Relaxed structures from a DFT study of rutile TiO2; (100) film strained 50% of the way to the lattice of SnO2

They can include metastable forms, forms that only their symmetry keeps from distorting, and reference structures, such as a clean host or a free molecule. Many lattices were held, and may come from another functional. Learned potentials proposed many of the starting structures, and made any amorphous part.

A crystal, started in the rutile structure (TiO2), relaxed in PBEsol while clamped as a (100) film:
{"group": "Pnn2", "cell": {"a": 4.459, "b": 4.681, "c": 3.075}, "sites": [["O", "4c", 0.2042, 0.6903, 0.9932], ["Ti", "2b", 0, 0.5, 0.5555]]}

A crystal, started in the rutile structure (TiO2), loosely relaxed in PBEsol while clamped as a (100) film:
{"group": "C2", "cell": {"a": 8.882, "b": 12.301, "c": 6.448, "beta": 133.45}, "sites": [["O", "4c", 0.0541, 0.7558, 0.3103], ["O", "4c", 0.0553, 0.006, 0.3103], ["O", "4c", 0.0559, 0.2575, 0.3144], ["O", "4c", 0.0563, 0.5071, 0.3162], ["O", "4c", 0.2402, 0.1328, 0.1838], ["O", "4c", 0.2425, 0.3815, 0.188], ["O", "4c", 0.2437, 0.8818, 0.1877], ["O", "4c", 0.2441, 0.63, 0.19], ["Ti", "4c", 0.2304, 0.0106, 0.9849], ["Ti", "4c", 0.2319, 0.3825, 0.4944], ["Ti", "4c", 0.2356, 0.6334, 0.4729], ["Ti", "4c", 0.2497, 0.7609, 0.9803]]}

A crystal, started in the rutile structure (TiO2), relaxed in r2SCAN+rVV10 while clamped as a (100) film:
{"group": "Pnn2", "cell": {"a": 4.453, "b": 4.665, "c": 3.076}, "sites": [["O", "4c", 0.2038, 0.6893, 0.9971], ["Ti", "2b", 0, 0.5, 0.5478]]}

A crystal, started in the rutile structure (TiO2), relaxed in LDA while clamped as a (100) film:
{"group": "Pnn2", "cell": {"a": 4.403, "b": 4.638, "c": 3.055}, "sites": [["O", "4c", 0.205, 0.6887, 0.9971], ["Ti", "2b", 0, 0.5, 0.5478]]}
